Relaxed crystal structures

Co2CrBr6 (Pnnm), relaxed in PBE+U:
{"group": "Pnnm", "cell": {"a": 6.377, "b": 6.919, "c": 11.211}, "sites": [["Cr", "2a", 0, 0, 0], ["Co", "4e", 0, 0, 0.3347], ["Br", "4g", 0.2847, 0.3544, 0], ["Br", "8h", 0.2809, 0.3502, 0.3317]]}

CoCr2Br6 (Pnnm), relaxed in r2SCAN+U+rVV10:
{"group": "Pnnm", "cell": {"a": 6.164, "b": 6.854, "c": 11.07}, "sites": [["Co", "2a", 0, 0, 0], ["Cr", "4e", 0, 0, 0.333], ["Br", "4g", 0.2641, 0.3524, 0], ["Br", "8h", 0.2691, 0.3575, 0.334]]}

Co2CrBr6 (Pnnm), relaxed in r2SCAN+U+rVV10:
{"group": "Pnnm", "cell": {"a": 5.996, "b": 6.47, "c": 11.364}, "sites": [["Cr", "2a", 0, 0, 0], ["Co", "4f", 0, 0.5, 0.1744], ["Br", "4g", 0.2254, 0.3286, 0], ["Br", "8h", 0.2383, 0.3192, 0.335]]}

Co2CrBr6 (Pnn2), relaxed in r2SCAN+U+rVV10:
{"group": "Pnn2", "cell": {"a": 5.986, "b": 6.712, "c": 10.963}, "sites": [["Co", "2a", 0, 0, 0], ["Cr", "2b", 0, 0.5, 0.1709], ["Co", "2b", 0, 0.5, 0.8227], ["Br", "4c", 0.2255, 0.333, -0.0014], ["Br", "4c", 0.2503, 0.3309, 0.3348], ["Br", "4c", 0.243, 0.3409, 0.6623]]}

CoMn2Br6 (Pnnm), relaxed in r2SCAN+U:
{"group": "Pnnm", "cell": {"a": 6.157, "b": 6.563, "c": 11.7}, "sites": [["Co", "2a", 0, 0, 0], ["Mn", "4e", 0, 0, 0.3338], ["Br", "4g", 0.2627, 0.3339, 0], ["Br", "8h", 0.2723, 0.3403, 0.3375]]}

CoCr2Br6 (Pnn2), relaxed in r2SCAN+U+rVV10:
{"group": "Pnn2", "cell": {"a": 5.953, "b": 6.964, "c": 10.849}, "sites": [["Cr", "2a", 0, 0, 0], ["Cr", "2b", 0, 0.5, 0.1699], ["Co", "2b", 0, 0.5, 0.825], ["Br", "4c", 0.2375, 0.3531, -0.0014], ["Br", "4c", 0.2533, 0.3352, 0.3346], ["Br", "4c", 0.2466, 0.344, 0.6637]]}

Co2CrBr6 (Pc), relaxed in r2SCAN+U+rVV10:
{"group": "Pn", "cell": {"a": 5.989, "b": 6.526, "c": 11.276, "beta": 91.51}, "sites": [["Co", "2a", 0, 0.7397, 0], ["Cr", "2a", 0.0015, 0.248, 0.1733], ["Co", "2a", 0.0057, 0.2416, 0.8277], ["Br", "2a", 0.2326, 0.064, 0.992], ["Br", "2a", 0.7685, 0.4083, 0.0033], ["Br", "2a", 0.2454, 0.0813, 0.3347], ["Br", "2a", 0.7349, 0.4333, 0.341], ["Br", "2a", 0.2469, 0.0804, 0.66], ["Br", "2a", 0.7485, 0.4236, 0.6667]]}

Co2CrBr6 (Pnnm), relaxed in r2SCAN+U:
{"group": "Pnnm", "cell": {"a": 6.184, "b": 6.679, "c": 11.21}, "sites": [["Cr", "2a", 0, 0, 0], ["Co", "4e", 0, 0, 0.3348], ["Br", "4g", 0.2777, 0.3502, 0], ["Br", "8h", 0.2741, 0.3451, 0.3325]]}
